Relaxed structures: GaAs/Al0.3125Ga0.6875As on AlAs(001)

Each layer is strained to the substrate's lattice, and an alloy is one quasirandom cell.

A superlattice of the two layers (Al9As48Ga39), relaxed in r2SCAN:
96
Lattice="8.0115 0 0 0 8.0115 0 0 0 33.8524" pbc="T T T"
Ga 0.002 0.001 0.701
Ga 4.004 0.001 0.702
Ga 0.002 4.005 0.702
Ga 4.004 4.005 0.702
As 6.009 0 2.111
As 2.003 4.007 2.113
As 6.009 4.006 2.111
As 2.003 8.01 2.113
Ga 2.003 2.003 3.522
Ga 6.009 2.003 3.522
Ga 2.003 6.009 3.523
Ga 6.009 6.009 3.522
As 0 2.003 4.933
As 4.006 2.003 4.933
As 0 6.009 4.933
As 4.006 6.009 4.933
Ga 0 0 6.343
Ga 4.006 0 6.343
Ga 0 4.006 6.343
Ga 4.006 4.006 6.343
As 2.003 0 7.753
As 6.009 0 7.753
As 2.003 4.006 7.753
As 6.009 4.006 7.753
Ga 2.003 2.003 9.163
Ga 6.009 2.003 9.163
Ga 2.003 6.009 9.163
Ga 6.009 6.009 9.163
As 0 2.003 10.573
As 4.006 2.003 10.572
As 0 6.009 10.573
As 4.006 6.009 10.573
Ga 0 0 11.984
Ga 4.006 0 11.982
Ga 0 4.006 11.983
Ga 4.006 4.006 11.982
As 2.004 0 13.392
As 6.008 0 13.392
As 2.003 4.005 13.39
As 6.009 4.006 13.39
Ga 2.003 2.004 14.801
Ga 6.008 2.004 14.801
Ga 2.004 6.007 14.8
Ga 6.008 6.007 14.801
As 0 2.002 16.215
As 4.006 2.001 16.215
As 0.002 6.009 16.213
As 4.005 6.01 16.214
Ga 4.005 4.007 17.624
Al 8.01 4.008 17.618
Al 0 8.01 17.622
Al 4.007 8.01 17.628
As 2.002 0 19.032
As 6.01 0.001 19.032
As 1.999 4.005 19.033
As 6.011 4.003 19.033
Al 6.007 2.002 20.445
Ga 2.004 6.008 20.447
Ga 6.008 6.008 20.445
Ga 2.004 2.003 20.45
As 4.008 2.003 21.857
As 8.009 2.004 21.855
As -0.001 6.008 21.856
As 4.007 6.009 21.856
Ga 0.002 4.007 23.267
Ga 4.004 4.007 23.267
Ga 0.002 8.011 23.267
Ga 4.004 8.01 23.267
As 2.004 0.001 24.679
As 6.008 0 24.677
As 2.003 4.005 24.678
As 6.009 4.006 24.676
Al 2.002 2.005 26.087
Ga 6.007 2.004 26.088
Ga 2.003 6.007 26.084
Ga 6.008 6.007 26.087
As 0.002 2.002 27.5
As 4.003 2.001 27.5
As 0.002 6.01 27.5
As 4.004 6.011 27.5
Al 4.008 0 28.914
Al 8.009 -0.001 28.909
Ga 4.006 4.008 28.91
Al 8.008 4.007 28.904
As 2.002 0 30.317
As 6.01 0.001 30.32
As 1.999 4.006 30.318
As 6.011 4.005 30.32
Ga 2.004 2.003 31.734
Al 6.007 2.002 31.731
Ga 2.004 6.009 31.732
Ga 6.008 6.008 31.733
As 4.008 2.003 33.142
As 8.01 2.004 33.141
As 0.001 6.008 33.143
As 4.005 6.009 33.144
